Relaxed structures from a DFT study of a Si dangling bond (backed by three Si, a centre of the Pb family) near the interface of SiO2 on Si(001)

They can include metastable forms and reference structures, such as a clean host or a free molecule. Learned potentials proposed many of the starting structures, and made any amorphous part.

A reaction's end (H7O86Si166, charge +1), relaxed in r2SCAN:
259
Lattice="12.1738 0 0 0 12.1738 0 -0.3008 0.1299 29.8115" pbc="T T T"
O 5.986 6.069 0.099
Si 9.368 11.248 0.111
O 3.817 1.389 0.207
Si 2.47 8.951 0.405
Si 2.268 0.922 0.539
O 10.428 10.088 0.473
Si 4.497 5.552 0.635
Si 11.738 7.676 0.628
Si 7.123 10.565 0.629
Si 5.294 1.922 0.698
Si 11.917 3.909 0.727
Si 7.471 6.617 0.673
Si 9.569 3.284 0.888
O 9.889 0.305 1.006
Si 2.332 10.982 1.681
Si 3.53 7.34 1.82
Si 6.122 0.08 1.922
Si 1.124 2.435 1.945
Si 7.214 8.589 1.931
Si 10.918 9.431 1.919
Si 8.425 4.964 2.033
Si 12.113 5.867 1.979
Si 4.83 3.737 2.069
Si 9.671 1.395 2.213
Si 4.184 11.56 3.144
Si 5.335 8.009 3.239
Si 0.524 10.417 3.161
Si 2.928 3.141 3.313
Si 1.776 6.64 3.255
Si 9.051 9.093 3.327
Si 7.815 0.69 3.43
Si 11.591 1.783 3.445
Si 6.653 4.284 3.408
Si 10.259 5.555 3.383
Si 1.135 8.549 4.538
Si 3.556 1.221 4.559
Si 6.003 6.179 4.64
Si 4.762 9.804 4.626
Si 10.887 3.68 4.69
Si 2.374 4.918 4.72
Si 8.452 10.963 4.665
Si -0.039 12.11 4.719
Si 7.216 2.482 4.786
Si 9.663 7.344 4.756
Si 1.79 0.61 6.014
Si 5.342 1.835 6.018
Si 0.531 4.307 6.044
Si 4.212 5.529 6.037
Si 11.533 7.971 6.015
Si 2.939 9.156 5.969
Si 6.606 10.37 6.008
Si 10.271 11.558 6.042
Si 9.076 3.075 6.076
Si 7.811 6.737 6.056
Si 9.68 1.23 7.394
Si 1.153 2.455 7.364
Si 4.788 3.677 7.379
Si 8.441 4.906 7.411
Si -0.063 6.137 7.388
Si 3.576 7.355 7.375
Si 7.215 8.562 7.406
Si 10.89 9.757 7.413
Si 2.367 10.966 7.377
Si 5.996 12.195 7.376
Si 7.834 0.639 8.73
Si 11.505 1.857 8.74
Si 2.967 3.079 8.735
Si 10.282 5.526 8.748
Si 1.762 6.728 8.745
Si 4.182 11.573 8.743
Si 6.612 4.273 8.755
Si 5.397 7.941 8.763
Si 9.055 9.146 8.767
Si 0.54 10.395 8.754
Si -0.065 0.054 10.115
Si 3.572 1.246 10.087
Si 7.246 2.459 10.111
Si 10.907 3.693 10.101
Si 2.381 4.899 10.107
Si 5.998 6.096 10.126
Si 9.652 7.311 10.135
Si 1.133 8.552 10.091
Si 4.794 9.767 10.115
Si 8.449 10.998 10.096
Si 5.403 1.845 11.44
Si 2.955 9.14 11.443
Si 1.757 0.661 11.479
Si 9.075 3.102 11.465
Si 0.575 4.279 11.467
Si 4.179 5.498 11.511
Si 7.826 6.682 11.501
Si 11.492 7.936 11.463
Si 6.625 10.393 11.455
Si 10.27 11.626 11.457
Si 9.696 1.297 12.824
Si 4.82 3.64 12.838
Si -0.025 6.103 12.805
Si 3.542 7.347 12.849
Si 7.205 8.549 12.786
Si 10.849 9.778 12.783
Si 2.339 10.964 12.772
Si 6.015 12.221 12.818
Si 1.193 2.484 12.887
Si 8.457 4.868 12.91
Si 9.004 9.196 14.126
Si 0.514 10.342 14.116
Si 4.166 11.537 14.118
Si 7.843 0.74 14.16
Si 11.511 1.903 14.219
Si 10.361 5.524 14.181
Si 1.743 6.699 14.244
Si 5.388 7.97 14.157
Si 3.06 3.021 14.273
Si 6.589 4.229 14.268
Si 9.73 7.403 15.449
Si 8.39 11.065 15.445
Si 5.992 6.16 15.489
Si 4.786 9.767 15.546
Si -0.084 12.175 15.466
Si 3.609 1.101 15.595
Si 10.92 3.72 15.625
Si 2.513 4.893 15.597
Si 1.056 8.54 15.563
Si 7.181 2.405 15.734
Si 7.952 6.59 16.661
Si 1.839 0.094 16.801
Si 2.844 9.332 16.813
Si 6.46 10.892 16.777
Si 10.289 11.44 16.752
Si 5.569 1.029 16.942
Si 8.903 3.561 16.898
Si 0.671 4.344 16.898
Si 11.262 8.463 16.902
Si 4.315 5.576 17.013
O 8.296 5.064 17.156
O 10.748 9.959 17.279
O 2.35 10.806 17.318
O 0.416 5.777 17.621
H 4.796 4.35 17.731
H 10.033 0.141 17.928
O 7.844 7.622 17.922
O 1.025 3.342 18.179
O 3.077 8.418 18.171
O 6.881 10.156 18.197
O 1.51 0.755 18.276
O 9.249 3.103 18.437
O 11.366 7.849 18.416
Si 4.15 7.294 18.658
Si 7.031 8.668 18.835
Si 11.719 6.348 18.857
O 10.374 5.476 18.995
O 5.538 8.068 18.996
Si 1.498 2.117 19.069
Si 4.739 1.26 19.167
O 3.208 2.319 19.388
Si 9.665 4.162 19.601
O 4.262 12.019 19.772
H 3.457 3.081 19.938
O 3.705 6.689 20.126
O 5.605 2.134 20.209
O 0.427 6.308 20.191
O 7.843 8.805 20.221
O 8.386 4.641 20.434
O 0.759 1.993 20.478
O 10.755 3.436 20.517
H 2.106 10.989 20.599
O 6.054 5.717 20.805
O 10.576 0.88 21.143
O 7.987 1.463 21.065
H 2.398 7.943 21.078
O 8.71 11.143 21.132
Si 3.431 11.381 21.063
Si 11.496 2.214 21.227
Si 4.69 6.361 21.396
Si 6.561 2.032 21.54
Si 7.267 4.939 21.535
Si 8.125 9.691 21.546
Si 9.097 0.436 21.658
Si 0.537 6.932 21.677
O 4.215 10.121 21.684
O 1.729 8.018 21.767
O 6.721 3.524 22.125
O 11.321 7.65 22.055
O 3.335 0.385 22.169
O 5.037 7.709 22.195
O 3.976 5.228 22.303
O 6.719 9.817 22.32
O 9.201 9.036 22.531
O 5.852 1.069 22.634
Si 5.232 9.263 22.6
O 0.769 5.663 22.653
O 11.763 2.654 22.751
O 7.773 5.854 22.767
O 3.897 2.697 23.125
Si 4.321 1.143 23.204
O 9.952 4.568 23.208
Si 10.4 8.236 23.234
O 9.007 0.555 23.267
Si 3.861 4.236 23.586
Si 10.979 3.517 23.885
Si 8.947 5.656 23.871
O 9.745 7.034 24.11
Si 1.063 5.304 24.195
O 11.299 9.147 24.228
O 4.973 9.431 24.193
O 2.436 4.479 24.287
O 11.279 0.24 24.461
Si 9.829 0.934 24.604
O 4.222 0.455 24.663
O 5.034 4.515 24.666
O 10.075 2.523 24.772
O -0.111 4.332 24.76
O 1.144 6.668 25.034
O 1.681 11.996 24.953
O 4.803 7.05 25.119
O 8.369 5.112 25.264
Si 5.431 8.503 25.452
O 7.057 8.489 25.593
Si 0.207 12.162 25.607
Si 11.175 9.379 25.84
Si 3.069 12.275 25.756
O 9.037 0.433 25.89
Si 4.937 5.62 25.857
O 9.579 9.427 26.081
O -0.254 10.755 26.302
Si 1.115 7.378 26.487
O 2.257 8.524 26.501
O 0.306 1.324 26.559
O 11.858 8.135 26.639
Si 8.067 9.258 26.615
O 2.901 1.397 26.718
Si 7.739 5.068 26.748
O 3.658 5.251 26.748
O 6.268 5.739 26.749
O 3.31 11.002 26.712
O 7.441 10.741 26.814
O 4.815 8.969 26.877
O 7.45 3.544 27.177
Si 8.261 12.085 27.188
Si 3.321 9.48 27.255
Si 1.551 1.929 27.456
O 1.745 3.549 27.61
O 1.378 6.208 27.595
O 7.257 1.028 27.759
Si 2.472 5.006 27.812
O 8.727 5.867 27.756
O 8.171 8.461 28.012
Si 7.28 2.511 28.403
O 9.319 11.721 28.353
Si 8.743 7.146 28.79
O 3.022 9.392 28.842
O 1.272 1.204 28.878
H -0.156 4.279 29.13
O 5.889 2.615 29.24
H 6.036 10.478 29.196
O 8.562 2.794 29.34
O 3.171 5.154 29.266
O 10.275 7.419 29.314
O 0.676 8.456 29.807

A reaction's end (H7O86Si166, charge +1), relaxed in r2SCAN:
259
Lattice="12.1738 0 0 0 12.1738 0 -0.3008 0.1299 29.8115" pbc="T T T"
O 0.978 8.326 0
O 5.984 6.073 0.098
Si 9.362 11.248 0.111
O 3.819 1.394 0.199
Si 2.469 8.95 0.415
Si 2.27 0.928 0.54
O 10.424 10.091 0.477
Si 4.498 5.557 0.644
Si 11.739 7.679 0.637
Si 7.119 10.565 0.628
Si 5.299 1.925 0.686
Si 11.917 3.91 0.731
Si 7.47 6.618 0.675
Si 9.569 3.288 0.887
O 9.88 0.312 0.999
Si 2.33 10.985 1.682
Si 3.527 7.34 1.831
Si 6.119 0.083 1.918
Si 1.123 2.434 1.95
Si 7.211 8.589 1.933
Si 10.915 9.434 1.923
Si 8.422 4.964 2.035
Si 12.11 5.867 1.984
Si 4.831 3.734 2.067
Si 9.666 1.396 2.211
Si 4.181 11.561 3.145
Si 5.334 8.008 3.244
Si 0.521 10.417 3.164
Si 2.927 3.139 3.314
Si 1.771 6.638 3.262
Si 9.047 9.091 3.331
Si 7.81 0.687 3.429
Si 11.585 1.779 3.445
Si 6.651 4.281 3.409
Si 10.255 5.552 3.387
Si 1.128 8.547 4.543
Si 3.549 1.218 4.562
Si 5.997 6.174 4.643
Si 4.756 9.803 4.629
Si 10.88 3.674 4.693
Si 2.369 4.913 4.723
Si 8.445 10.96 4.667
Si -0.046 12.108 4.722
Si 7.209 2.478 4.787
Si 9.655 7.34 4.76
Si 1.782 0.605 6.017
Si 5.335 1.83 6.021
Si 0.523 4.3 6.047
Si 4.205 5.524 6.04
Si 11.525 7.966 6.019
Si 2.933 9.152 5.972
Si 6.599 10.365 6.011
Si 10.263 11.552 6.046
Si 9.068 3.067 6.079
Si 7.804 6.73 6.06
Si 9.669 1.222 7.399
Si 1.142 2.448 7.37
Si 4.777 3.67 7.382
Si 8.429 4.896 7.414
Si -0.074 6.129 7.39
Si 3.567 7.348 7.378
Si 7.205 8.553 7.409
Si 10.878 9.75 7.418
Si 2.357 10.96 7.38
Si 5.986 12.189 7.379
Si 7.823 0.63 8.735
Si 11.493 1.849 8.746
Si 2.956 3.07 8.74
Si 1.752 6.719 8.747
Si 4.172 11.565 8.747
Si 6.6 4.264 8.758
Si 10.27 5.514 8.75
Si 5.387 7.931 8.766
Si 9.042 9.136 8.772
Si 0.529 10.386 8.758
Si -0.079 0.043 10.119
Si 3.559 1.236 10.092
Si 7.231 2.449 10.115
Si 10.893 3.683 10.109
Si 2.367 4.89 10.111
Si 5.984 6.084 10.132
Si 9.634 7.295 10.137
Si 1.118 8.539 10.093
Si 4.781 9.755 10.116
Si 8.431 10.986 10.102
Si 5.389 1.832 11.446
Si 2.943 9.128 11.442
Si 1.743 0.65 11.483
Si 9.058 3.091 11.47
Si 0.564 4.266 11.475
Si 4.164 5.484 11.517
Si 7.811 6.667 11.509
Si 11.475 7.915 11.461
Si 6.606 10.382 11.463
Si 10.255 11.612 11.458
Si 9.674 1.282 12.823
Si 4.801 3.626 12.845
Si -0.041 6.089 12.814
Si 7.184 8.535 12.793
Si 10.825 9.752 12.775
Si 2.324 10.949 12.772
Si 5.989 12.207 12.828
Si 1.18 2.471 12.895
Si 8.44 4.854 12.923
Si 3.524 7.336 12.851
Si 8.985 9.179 14.131
Si 0.493 10.313 14.097
Si 4.132 11.542 14.133
Si 7.823 0.722 14.16
Si 11.49 1.883 14.214
Si 10.351 5.497 14.194
Si 5.363 7.965 14.166
Si 3.05 2.994 14.287
Si 6.568 4.207 14.28
Si 1.731 6.689 14.252
Si 8.366 11.047 15.449
Si -0.11 12.138 15.431
Si 5.977 6.154 15.492
Si 9.716 7.384 15.453
Si 3.581 1.086 15.637
Si 10.912 3.688 15.639
Si 2.493 4.875 15.597
Si 1.04 8.532 15.569
Si 4.768 9.769 15.551
Si 7.138 2.367 15.74
Si 7.941 6.56 16.663
Si 10.273 11.425 16.74
Si 1.764 0.094 16.818
Si 2.82 9.356 16.815
Si 6.434 10.904 16.785
Si 8.872 3.518 16.879
Si 0.675 4.296 16.919
Si 11.243 8.454 16.903
Si 5.534 1.025 17.002
Si 4.304 5.541 17.015
O 8.264 5.026 17.137
O 10.726 9.945 17.292
O 2.315 10.813 17.348
O 0.396 5.758 17.598
H 4.796 4.36 17.785
H 10.026 0.141 17.906
O 7.834 7.577 17.944
O 1.26 0.75 18.226
O 1.054 3.345 18.197
O 3.076 8.432 18.187
O 6.862 10.121 18.187
O 9.203 3.055 18.424
O 11.35 7.825 18.419
Si 4.171 7.315 18.598
Si 11.662 6.301 18.807
Si 7.04 8.651 18.833
O 10.317 5.438 18.926
O 5.545 8.033 19.039
Si 1.589 2.086 19.052
Si 4.616 1.335 19.2
O 3.201 2.174 19.254
Si 9.643 4.117 19.568
O 4.338 12.008 19.822
O 5.625 2.127 20.198
O 0.318 6.215 20.186
O 3.679 6.785 20.205
O 7.843 8.803 20.225
O 8.379 4.628 20.415
O 0.795 1.995 20.463
O 10.755 3.427 20.482
H 2.848 7.289 20.645
H 2.141 10.997 20.626
O 6.044 5.718 20.791
O 10.599 0.886 21.138
O 8.011 1.496 21.093
O 8.722 11.165 21.086
Si 3.478 11.406 21.072
Si 11.539 2.216 21.181
Si 6.552 2.033 21.518
Si 7.269 4.92 21.517
Si 4.755 6.367 21.483
O 1.857 7.81 21.501
Si 8.136 9.726 21.521
Si 9.119 0.451 21.642
Si 0.482 6.871 21.631
H 1.818 8.766 21.606
O 4.174 10.086 21.722
O 11.421 7.793 22.042
O 6.709 3.53 22.125
O 3.351 0.363 22.218
O 5.097 7.731 22.23
O 6.733 9.868 22.308
O 3.982 5.279 22.365
O 9.221 9.071 22.507
O 5.866 1.08 22.644
Si 5.262 9.3 22.621
O 11.778 2.68 22.713
O 0.781 5.689 22.661
O 7.77 5.862 22.737
Si 4.343 1.148 23.224
O 3.903 2.699 23.166
O 9.947 4.573 23.175
Si 10.419 8.288 23.221
O 9.036 0.498 23.258
Si 3.861 4.231 23.616
Si 10.975 3.515 23.843
Si 8.952 5.668 23.837
O 9.787 7.038 24.032
Si 1.055 5.308 24.212
O 11.309 9.181 24.235
O 5.004 9.454 24.212
O 2.427 4.486 24.297
O 11.316 0.254 24.45
Si 9.85 0.921 24.582
O 4.251 0.463 24.69
O 10.068 2.518 24.723
O -0.135 4.345 24.739
O 5.032 4.521 24.693
O 1.139 6.681 25.034
O 1.706 11.992 24.973
O 4.814 7.064 25.114
O 8.381 5.162 25.247
Si 5.449 8.511 25.467
O 7.074 8.49 25.604
Si 0.228 12.179 25.611
Si 3.095 12.282 25.775
O 9.079 0.426 25.885
Si 4.944 5.64 25.869
Si 11.183 9.403 25.854
O 9.587 9.426 26.082
O -0.25 10.779 26.313
Si 1.123 7.393 26.493
O 2.271 8.534 26.492
O 0.322 1.346 26.553
O 11.87 8.155 26.64
Si 8.076 9.272 26.626
O 2.916 1.405 26.735
Si 7.754 5.096 26.737
O 6.281 5.764 26.749
O 3.333 11.007 26.731
O 3.661 5.287 26.759
O 7.451 10.757 26.8
O 4.827 8.966 26.89
O 7.465 3.571 27.164
Si 8.279 12.098 27.177
Si 3.333 9.483 27.267
Si 1.563 1.943 27.462
O 1.756 3.565 27.604
O 1.378 6.22 27.595
O 7.278 1.053 27.727
O 8.741 5.896 27.741
Si 2.476 5.021 27.821
O 8.178 8.484 28.028
Si 7.29 2.529 28.388
O 9.319 11.721 28.352
Si 8.747 7.16 28.796
O 3.023 9.381 28.847
O 1.271 1.219 28.88
H -0.155 4.279 29.133
O 5.896 2.615 29.223
H 6.035 10.477 29.193
O 8.567 2.809 29.33
O 3.168 5.164 29.274
O 10.279 7.427 29.316

A reaction's end (H7O86Si166, charge +1), relaxed in r2SCAN:
259
Lattice="12.1738 0 0 0 12.1738 0 -0.3008 0.1299 29.8115" pbc="T T T"
O 0.974 8.327 -0.001
O 5.982 6.077 0.099
Si 9.362 11.25 0.113
O 3.817 1.396 0.2
Si 2.468 8.947 0.408
Si 2.269 0.928 0.538
O 10.425 10.094 0.478
Si 4.495 5.559 0.642
Si 11.736 7.681 0.637
Si 7.118 10.568 0.631
Si 5.295 1.927 0.692
Si 11.917 3.914 0.726
Si 7.466 6.624 0.682
Si 9.569 3.291 0.885
O 9.882 0.316 0.997
Si 2.333 10.985 1.676
Si 3.527 7.343 1.829
Si 6.12 0.087 1.92
Si 1.124 2.439 1.945
Si 7.21 8.595 1.938
Si 10.916 9.437 1.923
Si 8.423 4.968 2.034
Si 12.111 5.87 1.982
Si 4.83 3.74 2.067
Si 9.669 1.401 2.209
Si 4.182 11.565 3.143
Si 5.332 8.014 3.245
Si 0.525 10.421 3.161
Si 2.927 3.144 3.312
Si 1.772 6.643 3.26
Si 9.049 9.098 3.331
Si 7.813 0.694 3.428
Si 11.589 1.786 3.442
Si 6.651 4.288 3.408
Si 10.257 5.558 3.385
Si 1.133 8.553 4.541
Si 3.554 1.224 4.559
Si 6.001 6.183 4.642
Si 4.759 9.811 4.629
Si 10.885 3.681 4.689
Si 2.373 4.92 4.721
Si 8.45 10.968 4.666
Si -0.04 12.114 4.717
Si 7.213 2.485 4.785
Si 9.661 7.347 4.757
Si 1.787 0.614 6.014
Si 5.341 1.838 6.017
Si 0.529 4.308 6.043
Si 4.21 5.533 6.038
Si 11.53 7.975 6.017
Si 2.937 9.162 5.971
Si 6.603 10.375 6.009
Si 10.269 11.562 6.042
Si 9.073 3.077 6.074
Si 7.809 6.741 6.057
Si 9.677 1.234 7.392
Si 1.151 2.458 7.365
Si 4.786 3.68 7.378
Si 8.438 4.908 7.409
Si -0.066 6.138 7.388
Si 3.574 7.359 7.376
Si 7.213 8.566 7.406
Si 10.886 9.761 7.413
Si 2.364 10.971 7.378
Si 5.994 12.2 7.377
Si 7.833 0.642 8.731
Si 11.5 1.862 8.738
Si 2.966 3.08 8.734
Si 10.278 5.525 8.746
Si 1.76 6.731 8.744
Si 4.179 11.578 8.745
Si 6.61 4.278 8.753
Si 5.396 7.945 8.764
Si 9.05 9.151 8.769
Si 0.536 10.399 8.753
Si -0.073 0.058 10.111
Si 3.569 1.249 10.09
Si 7.243 2.464 10.108
Si 10.903 3.694 10.104
Si 2.381 4.901 10.103
Si 5.995 6.099 10.127
Si 9.646 7.31 10.129
Si 1.128 8.554 10.088
Si 4.793 9.772 10.114
Si 8.446 11.003 10.101
Si 5.403 1.853 11.44
Si 2.953 9.143 11.437
Si 1.746 0.665 11.473
Si 9.07 3.099 11.467
Si 0.577 4.28 11.464
Si 4.177 5.498 11.511
Si 7.825 6.684 11.5
Si 11.484 7.935 11.456
Si 6.619 10.404 11.459
Si 10.269 11.63 11.461
Si 6.007 0.061 12.825
Si 9.683 1.296 12.834
Si 4.813 3.643 12.844
Si -0.02 6.107 12.798
Si 3.538 7.35 12.844
Si 7.205 8.556 12.78
Si 10.845 9.773 12.777
Si 2.33 10.967 12.76
Si 1.186 2.485 12.884
Si 8.456 4.868 12.909
Si 5.385 7.982 14.144
Si 8.998 9.208 14.126
Si 0.516 10.324 14.105
Si 4.138 11.576 14.108
Si 7.833 0.741 14.182
Si 11.504 1.905 14.218
Si 10.371 5.512 14.17
Si 1.744 6.705 14.246
Si 3.051 3.009 14.273
Si 6.59 4.228 14.272
Si 9.76 7.407 15.416
Si -0.092 12.156 15.429
Si 5.998 6.175 15.476
Si 4.781 9.802 15.5
Si 8.37 11.059 15.476
Si 3.585 1.107 15.626
Si 10.928 3.724 15.637
Si 2.49 4.883 15.581
Si 1.082 8.544 15.586
Si 7.157 2.403 15.757
Si 7.981 6.604 16.617
Si 10.293 11.443 16.738
Si 1.781 0.103 16.819
Si 2.885 9.374 16.815
Si 6.409 10.922 16.779
Si 8.897 3.575 16.89
Si 0.682 4.33 16.933
Si 11.272 8.469 16.896
Si 5.533 1.054 16.996
Si 4.306 5.552 16.967
O 8.311 5.092 17.166
O 10.748 9.961 17.274
O 2.352 10.827 17.34
O 0.427 5.779 17.639
H 4.804 4.352 17.711
H 10.056 0.152 17.913
O 7.914 7.671 17.866
O 1.272 0.749 18.231
O 1.032 3.342 18.192
O 3.239 8.495 18.184
O 6.712 10.1 18.201
O 9.246 3.133 18.439
O 11.368 7.858 18.414
Si 4.164 7.24 18.621
Si 7.049 8.646 18.801
Si 11.75 6.37 18.873
Si 1.572 2.093 19.055
O 10.408 5.499 19.063
O 5.671 7.786 19.068
Si 4.596 1.354 19.189
O 3.184 2.196 19.265
Si 9.68 4.172 19.603
O 4.329 12.028 19.808
H 6.31 6.346 20.059
O 3.697 6.609 20.075
O 5.614 2.143 20.188
O 0.481 6.396 20.198
O 7.858 8.796 20.192
O 8.364 4.696 20.407
O 0.761 2 20.457
O 10.703 3.422 20.562
H 2.132 11.002 20.587
O 6.05 5.762 20.812
Si 3.463 11.406 21.045
O 10.578 0.866 21.139
O 8 1.511 21.105
O 8.669 11.165 21.086
Si 11.516 2.197 21.203
Si 4.518 6.399 21.439
Si 6.528 2.021 21.508
Si 8.13 9.703 21.51
Si 9.096 0.441 21.647
Si 7.325 4.894 21.586
H 2.045 8.626 21.564
Si 0.583 6.908 21.719
O 4.182 10.097 21.684
O 11.409 7.733 22.048
O 1.93 7.776 21.996
O 6.673 3.536 22.112
O 3.333 0.352 22.205
O 5.025 7.708 22.181
O 4.024 5.19 22.337
O 6.72 9.787 22.29
O 9.231 9.058 22.48
O 5.847 1.074 22.636
Si 5.226 9.273 22.592
O 11.757 2.639 22.74
O 0.711 5.609 22.663
O 7.764 5.858 22.784
Si 4.322 1.118 23.224
O 3.882 2.667 23.196
O 9.937 4.568 23.205
Si 10.432 8.279 23.207
O 9.012 0.482 23.261
Si 3.853 4.201 23.632
Si 10.961 3.49 23.864
Si 8.97 5.676 23.883
O 9.775 7.055 24.054
Si 1.028 5.276 24.211
O 11.297 9.188 24.23
O 4.982 9.428 24.184
O 2.425 4.492 24.3
O 11.291 0.247 24.46
Si 9.824 0.906 24.589
O 4.241 0.421 24.682
O 10.028 2.504 24.729
O 5.028 4.498 24.702
O -0.138 4.293 24.768
O 1.094 6.649 25.036
O 1.688 11.989 24.963
O 4.824 7.042 25.094
O 8.386 5.162 25.279
Si 5.438 8.498 25.446
O 7.063 8.492 25.588
Si 0.213 12.172 25.612
Si 11.17 9.399 25.847
Si 3.077 12.262 25.768
O 9.046 0.412 25.886
Si 4.939 5.629 25.869
O 9.574 9.433 26.079
O -0.259 10.772 26.315
Si 1.099 7.374 26.485
O 2.254 8.508 26.482
O 0.315 1.34 26.554
O 11.851 8.148 26.636
Si 8.064 9.264 26.619
O 2.91 1.391 26.722
O 3.304 10.987 26.724
Si 7.744 5.085 26.762
O 3.652 5.292 26.757
O 6.272 5.754 26.758
O 7.431 10.744 26.815
O 4.809 8.952 26.866
O 7.452 3.556 27.167
Si 8.26 12.085 27.186
Si 3.314 9.46 27.251
Si 1.561 1.935 27.456
O 1.761 3.555 27.601
O 1.362 6.209 27.596
O 7.264 1.041 27.743
Si 2.468 5.019 27.82
O 8.73 5.874 27.774
O 8.167 8.464 28.013
Si 7.283 2.52 28.396
O 9.312 11.716 28.352
Si 8.74 7.157 28.805
O 3.017 9.361 28.836
O 1.273 1.213 28.876
H -0.156 4.285 29.128
O 5.891 2.619 29.23
H 6.034 10.479 29.198
O 8.563 2.807 29.331
O 3.164 5.166 29.271
O 10.273 7.431 29.319
